Relaxed structures: β-Al0.5In0.25Ga1.25O3/β-Al1.25In0.25Ga0.5O3 on β-Al0.75Ga1.25O3(−201)

Each layer is strained to the substrate's lattice, and an alloy is one ordered cell. In a superlattice, the layers' middles were held while the interfaces relaxed.

A superlattice of the two layers (Al21Ga21In6O72), relaxed in r2SCAN:
120
Lattice="14.5304 0 0 0 2.991 0 5.9232 0 28.3091" pbc="T T T"
In 4.971 0 0.044
Al 2.141 1.496 0.013
O 10.58 1.496 0.936
O 12.838 0 0.982
O 3.063 0 1.073
O 8.251 0 1.227
O 0.785 1.496 1.274
O 5.678 1.496 1.287
Ga 14.464 0 1.874
Ga 7.387 1.496 1.867
Ga 10.84 1.496 2.776
Ga 3.365 0 2.93
O 9.987 0 3.401
O 2.513 1.496 3.549
O 14.757 0 3.736
O 7.279 1.496 3.719
O 12.431 1.496 3.666
O 4.956 0 3.854
Ga 13.04 0 4.732
Al 1.137 1.496 4.739
In 8.396 0 4.795
Al 5.584 1.496 4.801
O 14.015 1.496 5.726
O 1.734 0 5.765
O 6.491 0 5.85
O 11.587 0 6.022
O 4.21 1.496 6.04
O 9.048 1.496 6.065
Ga 3.359 0 6.644
Ga 10.744 1.496 6.67
Ga 14.251 1.496 7.562
Ga 6.786 0 7.705
O 13.388 0 8.172
O 5.929 1.496 8.323
O 3.642 0 8.509
O 10.679 1.496 8.513
O 15.84 1.496 8.451
O 8.373 0 8.633
Ga 16.456 0 9.51
Al 4.55 1.496 9.514
In 11.808 0 9.565
Al 8.997 1.496 9.584
O 5.146 0 10.539
O 2.896 1.496 10.501
O 9.905 0 10.615
O 14.992 0 10.798
O 7.623 1.496 10.806
O 12.446 1.496 10.845
Ga 6.775 0 11.411
Ga 14.146 1.496 11.441
Ga 3.139 1.496 12.338
Ga 10.207 0 12.465
O 16.8 0 12.944
O 9.349 1.496 13.07
O 4.739 1.496 13.207
O 7.076 0 13.27
O 14.06 1.496 13.285
O 11.769 0 13.433
Ga 5.374 0 14.261
In 15.192 0 14.32
Al 7.996 1.496 14.283
Al 12.383 1.496 14.385
O 8.63 0 15.294
O 6.349 1.496 15.258
O 13.298 0 15.434
O 3.901 0 15.528
O 10.97 1.496 15.597
O 15.869 1.496 15.562
Al 10.198 0 16.124
Ga 17.57 1.496 16.134
Ga 6.576 1.496 17.096
Al 13.557 0 17.222
O 5.687 0 17.665
O 12.774 1.496 17.749
O 10.427 0 17.929
O 8.162 1.496 17.985
O 17.44 1.496 17.974
O 15.093 0 18.098
Al 8.806 0 18.943
Al 11.379 1.496 18.943
In 4.056 0 19.007
Al 15.759 1.496 19.033
O 9.728 1.496 19.903
O 12.02 0 19.95
O 16.688 0 20.093
O 7.382 0 20.17
O 4.788 1.496 20.222
O 14.362 1.496 20.265
Al 13.592 0 20.788
Ga 6.5 1.496 20.771
Ga 9.982 1.496 21.746
Al 16.952 0 21.882
O 9.102 0 22.33
O 16.175 1.496 22.411
O 13.83 0 22.591
O 6.327 1.496 22.618
O 11.569 1.496 22.638
O 18.493 0 22.754
Al 12.209 0 23.602
Al 14.783 1.496 23.605
In 7.462 0 23.674
Al 19.164 1.496 23.685
O 15.424 0 24.614
O 13.134 1.496 24.564
O 5.561 0 24.763
O 10.792 0 24.829
O 8.204 1.496 24.88
O 17.766 1.496 24.934
Ga 9.916 1.496 25.436
Al 16.992 0 25.457
Ga 13.381 1.496 26.408
Al 5.822 0 26.557
O 12.505 0 26.993
O 19.573 1.496 27.098
O 17.213 0 27.265
O 9.762 1.496 27.281
O 14.953 1.496 27.321
O 7.382 0 27.395
Al 15.581 0 28.287
Al 18.158 1.496 28.271
